Relaxed structures: Im-3m Li(110) on C2/c Cu6Sn5(100)

8 cells of Li(110) on 1 of Cu6Sn5(100), with [001] along [010]; the film is strained by +4.2% and +0.0% in the plane and −2.6% along its normal. The learned potential PET-MAD placed the film on the substrate, for up to three pairs of terminations. DFT then relaxed up to 6 Å on each side of the interface, with the rest of the substrate held and the rest of the film rigid, and the same atoms of each slab alone.

The interface (Cu36Li40Sn30), relaxed in r2SCAN+rVV10:
106
Lattice="7.2367 0 0 0 9.8239 0 0 0 40.32" pbc="T T F"
Sn 6.291 4.274 7.406
Sn 0.934 9.192 7.402
Cu 0.19 1.898 7.712
Cu 7.044 6.812 7.708
Sn 2.65 2.724 8.361
Sn 4.585 7.64 8.362
Cu 3.293 0.071 8.646
Cu 3.943 4.985 8.644
Sn 5.764 0.724 9.418
Sn 1.47 5.638 9.411
Cu 0.103 3.275 9.743
Cu 7.133 8.185 9.744
Cu 1.169 0.83 9.776
Cu 6.066 5.744 9.774
Cu 3.475 1.439 10.756
Sn 4.862 3.676 10.819
Cu 3.76 6.348 10.756
Sn 2.376 8.586 10.818
Cu 0.068 4.696 11.776
Cu 7.169 9.605 11.778
Sn 1.151 2.243 11.992
Sn 6.087 7.153 11.993
Sn 4.742 0.231 12.755
Sn 2.495 5.144 12.755
Cu 3.591 2.709 12.975
Cu 3.646 7.621 12.975
Sn 6.066 3.627 13.901
Sn 1.171 8.539 13.901
Cu 7.058 1.012 13.97
Cu 0.179 5.924 13.97
Sn 2.182 1.638 15.068
Cu 4.794 1.638 15.068
Cu 3.618 4.094 15.068
Cu 2.443 6.55 15.068
Sn 5.054 6.55 15.068
Cu 3.618 9.006 15.068
Cu 7.058 2.265 16.166
Sn 1.171 4.561 16.235
Cu 0.179 7.176 16.166
Sn 6.066 9.473 16.235
Cu 3.591 0.567 17.161
Cu 3.646 5.479 17.161
Sn 4.742 3.045 17.381
Sn 2.495 7.957 17.381
Sn 1.134 1.066 18.142
Sn 6.103 5.977 18.139
Cu 7.176 3.533 18.375
Cu 0.063 8.444 18.375
Cu 3.424 1.857 19.318
Sn 2.428 4.475 19.285
Cu 3.813 6.769 19.318
Sn 4.811 9.385 19.284
Sn 5.77 2.419 20.447
Cu 1.15 2.511 20.433
Cu 6.09 7.416 20.429
Cu 7.205 4.83 20.501
Sn 1.47 7.335 20.453
Cu 0.029 9.741 20.503
Sn 2.533 0.516 21.462
Sn 4.704 5.429 21.464
Cu 3.368 3.126 21.562
Cu 3.872 8.04 21.561
Cu 0.089 1.346 22.477
Cu 7.157 6.254 22.478
Li 4.779 1.255 22.914
Li 2.466 6.173 22.921
Li 5.809 3.635 23.011
Li 1.434 8.557 23.034
Sn 1.098 3.825 23.079
Sn 6.143 8.731 23.057
Li 2.218 1.598 23.954
Li 5.037 6.505 23.957
Li 3.599 4.05 24.056
Li 3.654 8.958 24.062
Li 6.824 1.684 25.081
Li 0.441 6.586 25.085
Li 1.633 3.884 25.975
Li 5.648 8.798 25.961
Li 3.939 1.702 26.111
Li 5.617 4.401 26.072
Li 3.327 6.617 26.115
Li 1.655 9.318 26.086
Li 1.825 1.714 28.437
Li 5.444 1.714 28.437
Li 0.016 4.17 28.437
Li 3.635 4.17 28.437
Li 1.825 6.626 28.437
Li 5.444 6.626 28.437
Li 0.016 9.082 28.437
Li 3.635 9.082 28.437
Li 0.016 1.7 30.806
Li 3.634 1.7 30.806
Li 1.825 4.157 30.806
Li 5.443 4.157 30.806
Li 0.016 6.612 30.806
Li 3.634 6.612 30.806
Li 1.825 9.068 30.806
Li 5.443 9.068 30.806
Li 1.822 1.716 33.126
Li 5.44 1.716 33.126
Li 0.013 4.172 33.126
Li 3.631 4.172 33.126
Li 1.822 6.628 33.126
Li 5.44 6.628 33.126
Li 0.013 9.084 33.126
Li 3.631 9.084 33.126

The strained slab of Im-3m Li(110) alone (Li40), relaxed in r2SCAN+rVV10:
40
Lattice="7.2367 0 0 0 9.8239 0 0 0 22.4" pbc="T T F"
Li 1.832 1.711 6.514
Li 5.45 1.711 6.514
Li 0.022 4.167 6.514
Li 3.641 4.167 6.514
Li 1.832 6.623 6.514
Li 5.45 6.623 6.514
Li 0.022 9.079 6.514
Li 3.641 9.079 6.514
Li 0.026 1.697 8.833
Li 3.644 1.697 8.833
Li 1.835 4.153 8.833
Li 5.453 4.153 8.833
Li 0.026 6.609 8.833
Li 3.644 6.609 8.833
Li 1.835 9.065 8.833
Li 5.453 9.065 8.833
Li 1.836 1.708 11.197
Li 5.454 1.708 11.197
Li 0.026 4.164 11.197
Li 3.645 4.164 11.197
Li 1.836 6.62 11.197
Li 5.454 6.62 11.197
Li 0.026 9.076 11.197
Li 3.645 9.076 11.197
Li 0.026 1.694 13.566
Li 3.644 1.694 13.566
Li 1.835 4.15 13.566
Li 5.453 4.15 13.566
Li 0.026 6.606 13.566
Li 3.644 6.606 13.566
Li 1.835 9.062 13.566
Li 5.453 9.062 13.566
Li 1.832 1.71 15.886
Li 5.45 1.71 15.886
Li 0.023 4.166 15.886
Li 3.641 4.166 15.886
Li 1.832 6.622 15.886
Li 5.45 6.622 15.886
Li 0.023 9.078 15.886
Li 3.641 9.078 15.886

The interface (Cu36Li40Sn30), relaxed in r2SCAN+rVV10:
106
Lattice="7.2367 0 0 0 9.8239 0 0 0 40.32" pbc="T T F"
Sn 6.235 1.879 7.435
Sn 1.001 6.79 7.431
Cu 0.126 4.213 7.758
Cu 7.111 9.12 7.76
Sn 4.963 4.848 8.53
Sn 2.27 9.757 8.529
Cu 4.841 0.044 8.704
Cu 3.761 2.361 8.706
Cu 2.394 4.956 8.704
Cu 3.477 7.271 8.709
Sn 1.247 2.819 9.7
Sn 5.989 7.73 9.699
Cu 7.097 0.613 9.82
Cu 0.14 5.525 9.82
Cu 3.629 3.85 10.74
Cu 3.606 8.762 10.741
Sn 4.806 1.417 11.002
Sn 2.433 6.328 11.001
Sn 6.087 4.31 11.715
Sn 1.151 9.222 11.715
Cu 0.021 1.913 11.968
Cu 7.216 6.828 11.966
Cu 3.44 0.194 12.947
Sn 2.448 2.809 12.878
Cu 3.797 5.106 12.947
Sn 4.789 7.721 12.878
Cu 1.175 0.82 14.045
Sn 5.801 0.82 14.045
Cu 0 3.276 14.045
Sn 1.436 5.732 14.045
Cu 6.062 5.732 14.045
Cu 0 8.188 14.045
Cu 3.44 1.447 15.144
Cu 3.797 6.359 15.144
Sn 4.789 3.743 15.212
Sn 2.448 8.655 15.212
Cu 0.027 4.661 16.139
Cu 7.21 9.573 16.139
Sn 1.123 2.227 16.358
Sn 6.113 7.139 16.358
Sn 4.742 0.231 17.143
Sn 2.495 5.144 17.143
Cu 3.591 2.709 17.362
Cu 3.646 7.621 17.362
Sn 6.064 3.647 18.279
Sn 1.174 8.559 18.28
Cu 7.045 1.014 18.351
Cu 0.193 5.925 18.35
Sn 2.152 1.644 19.425
Cu 4.79 1.656 19.41
Cu 3.639 4.112 19.416
Cu 2.448 6.567 19.408
Sn 5.086 6.558 19.424
Cu 3.599 9.024 19.417
Cu 7.079 2.253 20.57
Sn 1.18 4.575 20.563
Cu 0.161 7.168 20.568
Sn 6.058 9.486 20.562
Cu 3.632 0.568 21.518
Cu 3.603 5.48 21.516
Sn 4.691 3.076 21.671
Sn 2.548 7.986 21.672
Sn 1.311 1.249 22.732
Cu 7.134 3.65 22.672
Sn 5.929 6.155 22.712
Cu 0.108 8.565 22.672
Li 6.025 1.217 23.073
Li 1.211 6.133 23.09
Li 2.399 3.802 23.24
Li 4.845 8.71 23.235
Li 3.702 1.56 23.983
Li 3.547 6.473 23.983
Li 5.076 4.066 24.124
Li 2.171 8.976 24.125
Li 0.295 4.446 25.37
Li 6.964 9.386 25.362
Li 1.574 1.857 25.695
Li 5.717 6.777 25.661
Li 5.49 2.105 26.13
Li 1.761 7.017 26.132
Li 3.91 9.313 26.147
Li 3.354 4.418 26.153
Li 0.011 2.046 28.374
Li 3.629 2.046 28.374
Li 1.82 4.502 28.374
Li 5.438 4.502 28.374
Li 0.011 6.958 28.374
Li 3.629 6.958 28.374
Li 1.82 9.414 28.374
Li 5.438 9.414 28.374
Li 1.819 2.033 30.742
Li 5.438 2.033 30.742
Li 0.01 4.489 30.742
Li 3.629 4.489 30.742
Li 1.819 6.944 30.742
Li 5.438 6.944 30.742
Li 0.01 9.4 30.742
Li 3.629 9.4 30.742
Li 0.007 2.048 33.063
Li 3.626 2.048 33.063
Li 1.816 4.504 33.063
Li 5.435 4.504 33.063
Li 0.007 6.96 33.063
Li 3.626 6.96 33.063
Li 1.816 9.416 33.063
Li 5.435 9.416 33.063

The interface (Cu36Li40Sn30), relaxed in r2SCAN+rVV10:
106
Lattice="7.2367 0 0 0 9.8239 0 0 0 40.32" pbc="T T F"
Sn 4.704 1.165 7.427
Sn 2.517 6.07 7.431
Cu 3.947 3.731 7.498
Cu 3.28 8.64 7.498
Sn 6.374 4.41 8.141
Sn 0.853 9.327 8.14
Cu 7.101 1.897 8.504
Cu 0.128 6.81 8.502
Sn 2.405 2.675 9.248
Sn 4.831 7.585 9.243
Cu 3.351 0.115 9.575
Cu 3.882 5.029 9.576
Sn 5.718 0.816 10.492
Cu 0.048 3.306 10.539
Sn 1.518 5.736 10.494
Cu 7.185 8.218 10.539
Cu 1.111 0.79 10.588
Cu 6.124 5.702 10.589
Cu 3.395 1.439 11.696
Sn 4.825 3.691 11.701
Cu 3.841 6.352 11.694
Sn 2.413 8.604 11.701
Cu 0.027 4.661 12.64
Cu 7.21 9.573 12.64
Sn 1.123 2.227 12.86
Sn 6.113 7.139 12.86
Sn 4.742 0.231 13.645
Sn 2.495 5.144 13.645
Cu 3.591 2.709 13.864
Cu 3.646 7.621 13.864
Sn 6.066 3.627 14.79
Sn 1.171 8.539 14.79
Cu 7.058 1.012 14.859
Cu 0.179 5.924 14.859
Sn 2.182 1.638 15.957
Cu 4.794 1.638 15.957
Cu 3.618 4.094 15.957
Cu 2.443 6.55 15.957
Sn 5.054 6.55 15.957
Cu 3.618 9.006 15.957
Cu 7.058 2.265 17.056
Sn 1.171 4.561 17.125
Cu 0.179 7.176 17.056
Sn 6.066 9.473 17.125
Cu 3.609 0.54 18.04
Cu 3.585 5.446 18.045
Sn 4.767 3.051 18.228
Sn 2.465 7.961 18.257
Sn 6.054 5.944 18.965
Sn 1.181 1.104 19.174
Cu 7.197 3.523 19.244
Cu 0.023 8.44 19.224
Cu 3.606 1.843 20.2
Sn 2.379 4.321 20.221
Cu 3.801 6.65 20.191
Sn 4.755 9.285 20.202
Cu 0.085 5.071 21.231
Cu 6.087 7.346 21.249
Sn 1.483 7.444 21.285
Sn 6.11 2.46 21.447
Cu 7.183 9.717 21.384
Cu 1.643 1.706 21.781
Cu 3.59 3.259 22.238
Cu 3.82 7.784 22.402
Li 4.198 0.726 22.568
Sn 5.185 5.43 22.749
Li 2.602 5.549 23.097
Li 0.707 3.724 23.304
Li 1.762 9.214 23.349
Li 5.803 8.648 23.521
Li 0.193 6.606 23.633
Li 7.149 1.198 23.819
Li 5.098 3.198 24.174
Sn 2.586 1.957 24.333
Li 3.396 9.069 25.434
Li 4.908 6.364 25.525
Li 7.082 4.135 26.023
Li 4.948 1.45 26.146
Li 2.995 3.986 26.089
Li 1.609 6.684 26.137
Li 6.764 8.761 26.196
Li 1.099 1.357 26.376
Li 3.153 1.492 28.55
Li 6.771 1.492 28.55
Li 1.343 3.948 28.55
Li 4.962 3.948 28.55
Li 3.153 6.404 28.55
Li 6.771 6.404 28.55
Li 1.343 8.86 28.55
Li 4.962 8.86 28.55
Li 1.343 1.479 30.918
Li 4.961 1.479 30.918
Li 3.152 3.935 30.918
Li 6.77 3.935 30.918
Li 1.343 6.391 30.918
Li 4.961 6.391 30.918
Li 3.152 8.847 30.918
Li 6.77 8.847 30.918
Li 3.149 1.494 33.238
Li 6.767 1.494 33.238
Li 1.34 3.95 33.238
Li 4.958 3.95 33.238
Li 3.149 6.406 33.238
Li 6.767 6.406 33.238
Li 1.34 8.862 33.238
Li 4.958 8.862 33.238
